Relaxed crystal structures

CoFe2Se4 (C2/m), relaxed in r2SCAN:
{"group": "I2/m", "cell": {"a": 7.018, "b": 3.457, "c": 11.4, "beta": 82.99}, "sites": [["Co", "2a", 0, 0, 0], ["Fe", "4i", 0.9223, 0, 0.2292], ["Se", "4i", 0.3636, 0, 0.3775], ["Se", "4i", 0.3419, 0, 0.8824]]}

CoFe2Se4 (Pban), relaxed in r2SCAN:
{"group": "Pban", "origin": 1, "cell": {"a": 5.543, "b": 10.801, "c": 5.727}, "sites": [["Co", "2a", 0, 0, 0], ["Fe", "4i", 0, 0.2539, 0], ["Se", "8m", 0.2404, 0.1285, 0.244]]}

CoFe2Se4 (P2/c), relaxed in r2SCAN:
{"group": "P2/c", "cell": {"a": 5.663, "b": 10.878, "c": 5.419, "beta": 88.42}, "sites": [["Co", "2e", 0, 0.9967, 0.25], ["Fe", "2e", 0, 0.2494, 0.25], ["Fe", "2e", 0, 0.5064, 0.25], ["Se", "4g", 0.2427, 0.1215, 0.485], ["Se", "4g", 0.7463, 0.3725, 0.4929]]}

CoFe2S4 (Pban), relaxed in r2SCAN:
{"group": "Pban", "origin": 1, "cell": {"a": 5.332, "b": 10.464, "c": 5.286}, "sites": [["Co", "2a", 0, 0, 0], ["Fe", "2b", 0.5, 0, 0], ["Fe", "2d", 0, 0, 0.5], ["S", "8m", 0.2426, 0.1181, 0.2492]]}

CoFe2Se4 (Pban), relaxed in r2SCAN:
{"group": "Pban", "origin": 1, "cell": {"a": 5.49, "b": 11.173, "c": 5.472}, "sites": [["Co", "2a", 0, 0, 0], ["Fe", "2b", 0.5, 0, 0], ["Fe", "2d", 0, 0, 0.5], ["Se", "8m", 0.245, 0.1227, 0.2505]]}

CoFe2Se4 (Cmcm), relaxed in r2SCAN:
{"group": "Cmcm", "cell": {"a": 9.337, "b": 9.2, "c": 7.759}, "sites": [["Co", "4c", 0, 0.161, 0.25], ["Fe", "8e", 0.3452, 0, 0], ["Se", "8f", 0, 0.2957, 0.5111], ["Se", "8g", 0.1993, 0.9943, 0.25]]}

CoFe2Se4 (P21/m), relaxed in r2SCAN:
{"group": "P2_1/m", "cell": {"a": 6.465, "b": 7.771, "c": 6.658, "beta": 89.37}, "sites": [["Co", "2e", 0.3333, 0.25, 0.1252], ["Fe", "4f", 0.8385, 0.0048, 0.1131], ["Se", "4f", 0.18, -0.0001, 0.2452], ["Se", "2e", 0.6634, 0.25, 0.2568], ["Se", "2e", 0.3428, 0.25, 0.7765]]}

CoFe2Se4 (Pban), relaxed in r2SCAN:
{"group": "Pban", "origin": 1, "cell": {"a": 5.533, "b": 11.309, "c": 5.435}, "sites": [["Fe", "2a", 0, 0, 0], ["Fe", "2b", 0.5, 0, 0], ["Co", "2d", 0, 0, 0.5], ["Se", "8m", 0.2472, 0.1218, 0.245]]}
